Relaxed structures: P4mm PbTiO3(210) on R-3m KLaS2(10-14)

1 cell of PbTiO3(210) on 1 of KLaS2(10-14), with [001] along [1-210]; the film is strained by +3.4% and +0.8% in the plane and −1.0% along its normal. The learned potential PET-MAD placed the film on the substrate, for up to three pairs of terminations. DFT then relaxed up to 6 Å on each side of the interface, with the rest of the substrate held and the rest of the film rigid, and the same atoms of each slab alone.

The interface (6 K, 6 La, 33 O, 11 Pb, 12 S and 11 Ti atoms), relaxed in r2SCAN+rVV10:
79
Lattice="4.2719 0 0 0 8.7787 0 0 0 50.4" pbc="T T F"
S 0.001 0.869 7.252
K 2.138 7.196 7.307
La 2.136 2.693 7.495
S 4.269 4.708 7.531
S 2.134 2.88 10.293
K 4.269 0.458 10.409
La 4.27 4.882 10.393
S 2.131 6.835 10.554
S 0 4.967 13.305
K 2.136 2.542 13.461
La 2.136 6.931 13.461
S 0 0.118 13.617
S 2.136 7.046 16.365
La 0 0.232 16.521
K 0 4.621 16.521
S 2.136 2.196 16.677
S 0.001 0.347 19.449
La 2.137 2.276 19.587
S 0.004 4.289 19.617
K 2.135 6.746 19.575
La 4.255 4.485 22.443
S 2.142 2.608 22.5
S 2.142 6.37 22.817
K 0.008 0.044 23.356
O 0.098 5.12 24.812
O 2.09 0.876 25.104
Ti 1.832 5.494 25.124
Pb 3.68 2.445 25.822
O 1.98 7.001 26.016
O 2.208 4.279 26.509
Ti 1.768 0.097 26.656
O 4.245 0.094 26.795
O 2.212 1.813 27.612
Pb 3.804 6.334 27.653
O 0.067 3.568 28.355
Ti 1.817 3.564 28.389
O 2.226 7.945 28.477
O 2.181 5.333 29.206
Pb 3.772 0.94 29.277
O 2.186 2.713 30.131
O 0.039 7.104 30.132
Ti 1.808 7.102 30.131
O 2.175 0.081 30.993
Pb 3.769 4.466 30.994
O 0.039 1.837 31.856
Ti 1.808 1.834 31.856
O 2.186 6.225 31.856
O 2.175 3.592 32.717
Pb 3.769 7.977 32.719
O 2.186 0.957 33.581
O 0.039 5.348 33.581
Ti 1.808 5.346 33.58
Pb 3.769 2.71 34.443
O 2.175 7.104 34.442
O 0.039 0.081 35.305
Ti 1.808 0.079 35.305
O 2.186 4.469 35.305
O 2.175 1.837 36.167
Pb 3.769 6.221 36.168
O 0.039 3.592 37.03
Ti 1.808 3.59 37.029
O 2.186 7.98 37.03
Pb 3.769 0.954 37.892
O 2.175 5.348 37.891
O 0.037 7.108 38.699
Ti 1.78 7.152 38.745
O 2.211 2.764 38.779
Pb 3.796 4.456 39.478
O 2.145 0.102 39.559
O 2.154 6.239 40.43
Ti 1.848 1.705 40.54
O 0.041 1.912 40.585
O 2.159 3.481 41.582
Pb 3.54 7.848 41.924
Ti 1.746 5.345 41.993
O 4.23 5.058 42.097
O 2.223 0.948 42.167
Pb 3.962 2.722 42.733
O 2.117 6.618 43.154

The strained slab of P4mm PbTiO3(210) alone (33 O, 11 Pb and 11 Ti atoms), relaxed in r2SCAN+rVV10:
55
Lattice="4.2719 0 0 0 8.7787 0 0 0 32" pbc="T T F"
O 0.146 5.259 6.791
O 2.016 1.11 7.154
Ti 1.824 5.461 7.226
Pb 3.823 2.359 7.825
O 2.055 7.078 7.921
Ti 1.781 0.133 8.61
O 2.146 4.372 8.617
O 4.254 0.177 8.798
O 2.22 1.835 9.658
Pb 3.781 6.349 9.705
O 0.062 3.571 10.419
Ti 1.813 3.547 10.456
O 2.207 7.947 10.485
Pb 3.759 0.942 11.305
O 2.196 5.344 11.269
O 2.186 2.718 12.177
O 0.038 7.109 12.177
Ti 1.808 7.106 12.177
O 2.174 0.086 13.038
Pb 3.768 4.471 13.039
O 0.038 1.842 13.902
Ti 1.808 1.839 13.901
O 2.186 6.229 13.901
O 2.174 3.597 14.763
Pb 3.768 7.982 14.764
O 2.186 0.962 15.626
O 0.038 5.353 15.626
Ti 1.808 5.351 15.626
Pb 3.768 2.715 16.488
O 2.174 7.109 16.487
O 0.038 0.086 17.351
Ti 1.808 0.083 17.35
O 2.186 4.474 17.35
O 2.174 1.841 18.212
Pb 3.768 6.226 18.213
O 0.038 3.597 19.075
Ti 1.808 3.595 19.075
O 2.186 7.985 19.075
Pb 3.768 0.959 19.938
O 2.174 5.353 19.936
O 0.037 7.113 20.744
O 2.21 2.768 20.824
Ti 1.779 7.157 20.79
Pb 3.795 4.461 21.523
O 2.144 0.107 21.605
O 2.153 6.244 22.476
Ti 1.847 1.71 22.586
O 0.041 1.917 22.63
O 2.159 3.485 23.627
Ti 1.745 5.35 24.039
Pb 3.539 7.853 23.97
O 4.23 5.063 24.143
O 2.223 0.953 24.212
Pb 3.961 2.727 24.779
O 2.117 6.622 25.2

The interface (6 K, 6 La, 33 O, 11 Pb, 12 S and 11 Ti atoms), relaxed in r2SCAN+rVV10:
79
Lattice="4.2719 0 0 0 8.7787 0 0 0 50.4" pbc="T T F"
S 0.001 0.869 7.098
K 2.138 7.196 7.152
La 2.136 2.693 7.34
S 4.269 4.708 7.377
S 2.134 2.88 10.138
La 4.27 4.882 10.238
K 4.269 0.458 10.255
S 2.131 6.835 10.399
S 0 4.967 13.15
K 2.136 2.542 13.306
La 2.136 6.931 13.306
S 0 0.118 13.462
S 2.136 7.046 16.21
La 0 0.232 16.367
K 0 4.621 16.367
S 2.136 2.196 16.523
S 0.005 0.338 19.273
La 2.141 2.319 19.426
K 2.14 6.699 19.434
S 0.008 4.286 19.557
S 2.148 2.406 22.318
K 0.01 8.731 22.445
La 0.014 4.412 22.5
S 2.147 6.404 22.761
O 0.252 4.47 24.771
Pb 2.188 0.758 25.31
Pb 1.888 5.975 25.565
O 0.339 7.67 25.835
O 2.407 3.049 25.993
Ti 4.19 3.274 26.136
O 0.295 1.443 26.409
Ti 0.008 8.392 27.506
O 2.471 8.641 27.453
O 0.268 4.134 27.661
O 0.238 6.843 28.51
Pb 1.982 2.423 28.638
O 0.359 0.735 29.245
Ti 4.201 5.102 29.323
O 2.459 5.042 29.386
Pb 1.9 7.669 30.136
O 0.337 3.306 30.207
O 2.479 1.541 31.028
Ti 4.249 1.544 31.027
O 0.355 5.932 31.027
Pb 1.937 4.18 31.89
O 0.343 8.564 31.889
O 0.355 2.421 32.752
O 2.479 6.808 32.752
Ti 4.248 6.811 32.752
Pb 1.937 0.668 33.614
O 0.343 5.053 33.613
O 2.479 3.297 34.477
Ti 4.249 3.299 34.476
O 0.355 7.688 34.476
O 0.343 1.541 35.338
Pb 1.937 5.935 35.339
O 0.355 4.176 36.201
O 2.479 8.564 36.201
Ti 4.248 8.566 36.201
Pb 1.937 2.424 37.064
O 0.343 6.809 37.063
O 0.355 0.665 37.926
O 2.479 5.053 37.926
Ti 4.248 5.055 37.925
O 0.374 3.291 38.826
Pb 1.928 7.669 38.814
O 0.379 5.895 39.618
O 2.506 1.523 39.679
Ti 4.253 1.491 39.652
Pb 1.949 4.31 40.4
O 0.386 8.557 40.442
O 2.417 6.91 41.306
O 0.314 2.312 41.485
Ti 4.214 6.859 41.502
O 0.211 5.032 42.184
Pb 1.983 0.312 42.292
Ti 4.265 3.408 42.874
O 0.186 7.842 42.955
O 2.587 3.21 43.305

The strained slab of P4mm PbTiO3(210) alone (33 O, 11 Pb and 11 Ti atoms), relaxed in r2SCAN+rVV10:
55
Lattice="4.2719 0 0 0 8.7787 0 0 0 32" pbc="T T F"
O 0.271 4.554 6.8
Pb 2.102 0.629 7.2
O 0.379 7.656 7.78
O 2.385 2.993 7.866
Ti 4.169 3.276 7.957
Pb 1.693 5.77 8.044
O 0.309 1.408 8.353
Ti 0.001 8.427 9.405
O 2.461 8.637 9.352
O 0.309 4.155 9.528
O 0.285 6.814 10.378
Pb 1.966 2.395 10.464
O 0.358 0.712 11.153
O 2.464 5.04 11.248
Ti 4.209 5.078 11.222
Pb 1.897 7.664 12.03
O 0.332 3.299 12.089
O 2.478 1.532 12.918
Ti 4.247 1.534 12.918
O 0.354 5.923 12.918
Pb 1.936 4.17 13.781
O 0.342 8.555 13.78
O 0.354 2.411 14.643
O 2.478 6.799 14.643
Ti 4.247 6.801 14.643
Pb 1.936 0.659 15.505
O 0.342 5.043 15.504
O 2.478 3.288 16.367
Ti 4.247 3.29 16.367
O 0.354 7.678 16.367
O 0.342 1.532 17.229
Pb 1.936 5.926 17.23
O 0.354 4.167 18.092
O 2.478 8.555 18.092
Ti 4.247 8.557 18.092
Pb 1.936 2.414 18.954
O 0.342 6.799 18.953
O 0.354 0.655 19.816
O 2.478 5.043 19.817
Ti 4.247 5.046 19.816
O 0.373 3.281 20.716
Pb 1.927 7.659 20.704
Ti 4.252 1.482 21.543
O 0.378 5.885 21.509
O 2.505 1.513 21.57
Pb 1.947 4.301 22.29
O 0.385 8.547 22.332
O 2.416 6.901 23.197
O 0.313 2.302 23.376
Ti 4.213 6.849 23.393
O 0.21 5.023 24.074
Pb 1.982 0.302 24.183
Ti 4.263 3.399 24.765
O 0.185 7.832 24.846
O 2.586 3.2 25.196
